Relaxed structures from a DFT study of CoCp adsorbed on Co/Si-terminated CoSi(100)

They can include metastable forms and reference structures, such as a clean host or a free molecule. Learned potentials proposed many of the starting structures, and made any amorphous part.

A slab (C5Co49H5Si48), relaxed in rev-vdW-DF2 with the first 48 atoms held:
107
Lattice="12.4992 0 0 -3.1248 9.3744 0 0 0 25" pbc="T T F"
Co 0 2.219 6
Co 6.25 2.219 6
Co 3.125 5.344 6
Co 9.374 5.344 6
Co 0 8.469 6
Co 6.25 8.469 6
Si 0.983 0 6.055
Si 7.232 0 6.055
Si 4.107 3.125 6.055
Si 10.357 3.125 6.055
Si 0.983 6.25 6.055
Si 7.232 6.25 6.055
Si 4.687 0.58 6.874
Si 10.937 0.58 6.874
Co 2.468 1.562 6.929
Co 8.718 1.562 6.929
Si 1.562 3.704 6.874
Si 7.812 3.704 6.874
Co -0.657 4.687 6.929
Co 5.593 4.687 6.929
Si -1.562 6.829 6.874
Si 4.687 6.829 6.874
Co 2.468 7.812 6.929
Co 8.718 7.812 6.929
Co 4.687 2.468 8.21
Co 10.937 2.468 8.21
Co 1.562 5.593 8.21
Co 7.812 5.593 8.21
Co -1.562 8.718 8.21
Co 4.687 8.718 8.21
Si 0.58 1.562 8.264
Si 6.829 1.562 8.264
Si 3.704 4.687 8.264
Si 9.954 4.687 8.264
Si 0.58 7.812 8.264
Si 6.829 7.812 8.264
Co 5.344 0 9.139
Co 11.594 0 9.139
Si 3.125 0.983 9.084
Si 9.374 0.983 9.084
Co 2.219 3.125 9.139
Co 8.469 3.125 9.139
Si 0 4.107 9.084
Si 6.25 4.107 9.084
Co -0.906 6.25 9.139
Co 5.344 6.25 9.139
Si 3.125 7.232 9.084
Si 9.374 7.232 9.084
Co 0.011 2.217 10.425
Co 6.272 2.213 10.409
Co 3.147 5.343 10.434
Co 9.388 5.34 10.426
Co 0.009 8.474 10.428
Co 6.254 8.462 10.427
Si 0.98 0.006 10.501
Si 4.117 3.113 10.47
Si 10.358 3.122 10.495
Si 7.235 6.25 10.488
Si 0.986 6.261 10.495
Si 4.108 9.367 10.491
Si 4.689 0.57 11.29
Si 10.939 0.567 11.302
Co 8.732 1.531 11.308
Co 2.472 1.566 11.328
Si 1.565 3.698 11.305
Si 7.825 3.691 11.301
Co -0.644 4.669 11.308
Co 5.628 4.656 11.292
Si -1.561 6.83 11.3
Si 4.688 6.814 11.341
Co 2.482 7.796 11.325
Co 8.727 7.787 11.309
Co 4.75 2.47 12.576
Co 10.985 2.482 12.614
Co 1.574 5.583 12.603
Co 7.857 5.614 12.607
Co -1.52 8.75 12.62
Co 4.72 8.744 12.619
Si 3.775 4.603 12.713
Si 9.982 4.678 12.842
Si 6.832 7.776 12.838
Si 0.618 1.556 12.87
Si 6.87 1.554 12.853
Si 0.608 7.81 12.852
Co 5.312 0.006 13.403
Co 8.476 3.074 13.403
Co -0.924 6.213 13.404
Co 8.451 9.319 13.402
Si 9.462 0.939 13.471
Si 3.205 0.972 13.476
Co 2.211 3.115 13.472
Si 0.056 4.081 13.463
Si 6.365 4.06 13.471
Co 5.338 6.162 13.458
Si 9.468 7.199 13.467
Si 3.169 7.308 13.558
Co 3.129 5.405 14.68
H 2.114 2.98 15.98
H 4.756 3.565 16.102
C 2.546 3.975 16.097
C 3.941 4.276 16.217
H 0.736 5.313 16.249
C 1.817 5.2 16.291
C 4.073 5.676 16.481
C 2.753 6.242 16.542
H 5.008 6.212 16.63
H 2.511 7.284 16.738

A slab (C5Co49H5Si48, net moment 0.1 μB), relaxed in rev-vdW-DF2 with the first 48 atoms held:
107
Lattice="12.4992 0 0 -3.1248 9.3744 0 0 0 25" pbc="T T F"
Co 0 2.219 6
Co 6.25 2.219 6
Co 3.125 5.344 6
Co 9.374 5.344 6
Co 0 8.469 6
Co 6.25 8.469 6
Si 0.983 0 6.055
Si 7.232 0 6.055
Si 4.107 3.125 6.055
Si 10.357 3.125 6.055
Si 0.983 6.25 6.055
Si 7.232 6.25 6.055
Si 4.687 0.58 6.874
Si 10.937 0.58 6.874
Co 2.468 1.562 6.929
Co 8.718 1.562 6.929
Si 1.562 3.704 6.874
Si 7.812 3.704 6.874
Co -0.657 4.687 6.929
Co 5.593 4.687 6.929
Si -1.562 6.829 6.874
Si 4.687 6.829 6.874
Co 2.468 7.812 6.929
Co 8.718 7.812 6.929
Co 4.687 2.468 8.21
Co 10.937 2.468 8.21
Co 1.562 5.593 8.21
Co 7.812 5.593 8.21
Co -1.562 8.718 8.21
Co 4.687 8.718 8.21
Si 0.58 1.562 8.264
Si 6.829 1.562 8.264
Si 3.704 4.687 8.264
Si 9.954 4.687 8.264
Si 0.58 7.812 8.264
Si 6.829 7.812 8.264
Co 5.344 0 9.139
Co 11.594 0 9.139
Si 3.125 0.983 9.084
Si 9.374 0.983 9.084
Co 2.219 3.125 9.139
Co 8.469 3.125 9.139
Si 0 4.107 9.084
Si 6.25 4.107 9.084
Co -0.906 6.25 9.139
Co 5.344 6.25 9.139
Si 3.125 7.232 9.084
Si 9.374 7.232 9.084
Co 0.009 2.225 10.428
Co 6.254 2.212 10.427
Co 3.147 5.338 10.409
Co 9.385 5.342 10.425
Co 0.022 8.467 10.434
Co 6.263 8.465 10.426
Si 0.986 0.012 10.495
Si 7.235 0 10.488
Si 4.108 3.117 10.491
Si 10.355 3.131 10.501
Si 0.992 6.238 10.47
Si 7.234 6.247 10.495
Si 4.688 0.564 11.341
Si 10.938 0.581 11.3
Co 2.482 1.546 11.325
Co 8.727 1.538 11.309
Si 1.564 3.695 11.29
Si 7.814 3.692 11.302
Co -0.652 4.691 11.328
Co 5.607 4.656 11.308
Si -1.561 6.824 11.305
Si 4.701 6.816 11.301
Co 2.503 7.781 11.293
Co 8.73 7.794 11.308
Co 4.72 2.494 12.619
Co 10.979 2.501 12.62
Co 1.625 5.594 12.575
Co 7.86 5.607 12.614
Co -1.55 8.709 12.604
Co 4.732 8.738 12.606
Si 0.65 7.727 12.711
Si 6.832 1.526 12.838
Si 6.857 7.803 12.842
Si 0.608 1.561 12.853
Si 3.745 4.678 12.853
Si 9.992 4.681 12.869
Co 2.187 3.131 13.403
Co 8.451 3.07 13.402
Co 5.352 6.198 13.403
Co 8.45 9.338 13.404
Si 9.467 0.95 13.468
Si 0.08 4.098 13.478
Si 6.338 4.063 13.471
Co -0.916 6.241 13.47
Si 3.241 7.184 13.472
Si 9.429 7.208 13.464
Co 2.215 9.285 13.458
Si 3.169 1.058 13.558
Co 0.011 8.527 14.679
H -1.103 6.155 15.99
H 1.566 6.604 16.077
C -0.62 7.126 16.103
C 0.79 7.356 16.205
C -1.284 8.385 16.307
H -2.358 8.554 16.278
C 2.834 0.004 16.544
C 0.998 8.746 16.466
H 1.96 9.233 16.602
H 2.649 1.056 16.746

A slab (C5Co49H5Si48), relaxed in rev-vdW-DF2 with the first 48 atoms held:
107
Lattice="12.4992 0 0 -3.1248 9.3744 0 0 0 25" pbc="T T F"
Co 0 2.219 6
Co 6.25 2.219 6
Co 3.125 5.344 6
Co 9.374 5.344 6
Co 0 8.469 6
Co 6.25 8.469 6
Si 0.983 0 6.055
Si 7.232 0 6.055
Si 4.107 3.125 6.055
Si 10.357 3.125 6.055
Si 0.983 6.25 6.055
Si 7.232 6.25 6.055
Si 4.687 0.58 6.874
Si 10.937 0.58 6.874
Co 2.468 1.562 6.929
Co 8.718 1.562 6.929
Si 1.562 3.704 6.874
Si 7.812 3.704 6.874
Co -0.657 4.687 6.929
Co 5.593 4.687 6.929
Si -1.562 6.829 6.874
Si 4.687 6.829 6.874
Co 2.468 7.812 6.929
Co 8.718 7.812 6.929
Co 4.687 2.468 8.21
Co 10.937 2.468 8.21
Co 1.562 5.593 8.21
Co 7.812 5.593 8.21
Co -1.562 8.718 8.21
Co 4.687 8.718 8.21
Si 0.58 1.562 8.264
Si 6.829 1.562 8.264
Si 3.704 4.687 8.264
Si 9.954 4.687 8.264
Si 0.58 7.812 8.264
Si 6.829 7.812 8.264
Co 5.344 0 9.139
Co 11.594 0 9.139
Si 3.125 0.983 9.084
Si 9.374 0.983 9.084
Co 2.219 3.125 9.139
Co 8.469 3.125 9.139
Si 0 4.107 9.084
Si 6.25 4.107 9.084
Co -0.906 6.25 9.139
Co 5.344 6.25 9.139
Si 3.125 7.232 9.084
Si 9.374 7.232 9.084
Co 0.025 2.217 10.421
Co 6.259 2.217 10.424
Co 3.137 5.338 10.424
Co 9.386 5.341 10.431
Co 0.014 8.462 10.422
Co 6.262 8.471 10.426
Si 7.232 0.003 10.499
Si 4.107 3.122 10.495
Si 10.366 3.124 10.492
Si 0.983 6.238 10.502
Si 7.229 6.258 10.477
Si -2.136 9.373 10.489
Si 4.699 0.561 11.3
Si 10.949 0.575 11.299
Co 2.499 1.528 11.308
Co 8.731 1.551 11.322
Si 1.569 3.69 11.308
Si 7.816 3.683 11.324
Co -0.63 4.666 11.317
Co 5.606 4.66 11.311
Si -1.545 6.826 11.308
Si 4.69 6.821 11.301
Co 2.48 7.776 11.315
Co 8.731 7.801 11.293
Co 4.751 2.482 12.612
Co 11.018 2.482 12.593
Co 1.607 5.594 12.629
Co 7.823 5.633 12.581
Co -1.52 8.736 12.607
Co 4.728 8.736 12.612
Si 9.922 4.735 12.738
Si 0.627 1.544 12.838
Si 3.738 4.671 12.845
Si 6.859 7.804 12.842
Si 6.879 1.555 12.855
Si 0.597 7.763 12.853
Co 2.248 3.056 13.395
Co 5.339 6.202 13.403
Co 2.217 9.316 13.398
Co 8.462 9.331 13.412
Si 3.234 0.929 13.461
Si 9.483 0.937 13.457
Co 8.498 3.071 13.48
Si 6.342 4.08 13.472
Co -0.983 6.214 13.463
Si 3.219 7.185 13.472
Si 9.43 7.23 13.469
Si 0.143 4.046 13.555
Co 10.729 4.005 14.686
H 8.334 2.864 15.933
C 9.303 3.35 16.063
H 8.776 5.536 16.051
H 10.733 1.616 16.246
C 9.527 4.761 16.192
C 10.56 2.688 16.291
C -1.589 4.967 16.487
C -0.954 3.68 16.561
H -1.107 5.929 16.642
H 0.096 3.495 16.776

A slab (C5Co49H5Si48), relaxed in rev-vdW-DF2 with the first 48 atoms held:
107
Lattice="12.4992 0 0 -3.1248 9.3744 0 0 0 25" pbc="T T F"
Co 0 2.219 6
Co 6.25 2.219 6
Co 3.125 5.344 6
Co 9.374 5.344 6
Co 0 8.469 6
Co 6.25 8.469 6
Si 0.983 0 6.055
Si 7.232 0 6.055
Si 4.107 3.125 6.055
Si 10.357 3.125 6.055
Si 0.983 6.25 6.055
Si 7.232 6.25 6.055
Si 4.687 0.58 6.874
Si 10.937 0.58 6.874
Co 2.468 1.562 6.929
Co 8.718 1.562 6.929
Si 1.562 3.704 6.874
Si 7.812 3.704 6.874
Co -0.657 4.687 6.929
Co 5.593 4.687 6.929
Si -1.562 6.829 6.874
Si 4.687 6.829 6.874
Co 2.468 7.812 6.929
Co 8.718 7.812 6.929
Co 4.687 2.468 8.21
Co 10.937 2.468 8.21
Co 1.562 5.593 8.21
Co 7.812 5.593 8.21
Co -1.562 8.718 8.21
Co 4.687 8.718 8.21
Si 0.58 1.562 8.264
Si 6.829 1.562 8.264
Si 3.704 4.687 8.264
Si 9.954 4.687 8.264
Si 0.58 7.812 8.264
Si 6.829 7.812 8.264
Co 5.344 0 9.139
Co 11.594 0 9.139
Si 3.125 0.983 9.084
Si 9.374 0.983 9.084
Co 2.219 3.125 9.139
Co 8.469 3.125 9.139
Si 0 4.107 9.084
Si 6.25 4.107 9.084
Co -0.906 6.25 9.139
Co 5.344 6.25 9.139
Si 3.125 7.232 9.084
Si 9.374 7.232 9.084
Co 0.022 2.212 10.409
Co 6.26 2.217 10.425
Co 3.139 5.34 10.426
Co 9.396 5.342 10.434
Co 0.005 8.462 10.427
Co 6.258 8.474 10.428
Si 7.23 0.006 10.501
Si 4.109 3.122 10.495
Si 10.366 3.113 10.47
Si 0.985 6.25 10.488
Si 7.235 6.261 10.495
Si -2.141 9.367 10.491
Si 4.689 0.567 11.302
Si 10.939 0.57 11.29
Co 2.482 1.531 11.308
Co 8.722 1.566 11.328
Si 1.576 3.691 11.301
Si 7.814 3.698 11.305
Co -0.621 4.655 11.292
Co 5.605 4.669 11.308
Si -1.562 6.814 11.341
Si 4.688 6.83 11.3
Co 2.477 7.787 11.309
Co 8.732 7.796 11.325
Co 4.735 2.482 12.614
Co 11 2.469 12.575
Co 1.607 5.614 12.607
Co 7.824 5.583 12.604
Co -1.529 8.743 12.619
Co 4.729 8.75 12.62
Si 10.024 4.602 12.711
Si 3.732 4.678 12.842
Si 0.582 7.775 12.838
Si 0.62 1.553 12.853
Si 6.867 1.555 12.869
Si 6.857 7.81 12.853
Co 11.562 0.005 13.403
Co 2.227 3.073 13.403
Co 5.325 6.213 13.404
Co 2.201 9.319 13.402
Si 3.213 0.938 13.471
Si 9.455 0.972 13.477
Co 8.459 3.115 13.471
Si 0.116 4.059 13.471
Si 6.305 4.082 13.463
Co -0.911 6.161 13.457
Si 3.218 7.199 13.468
Si 9.419 7.306 13.559
Co 9.384 5.4 14.679
H 8.305 3.003 15.978
H 10.965 3.498 16.075
C 8.771 3.983 16.095
C 10.176 4.236 16.203
C 8.085 5.23 16.302
H 7.008 5.379 16.271
C 10.358 5.629 16.47
C 9.059 6.239 16.547
H -1.187 6.132 16.612
H 8.854 7.287 16.751
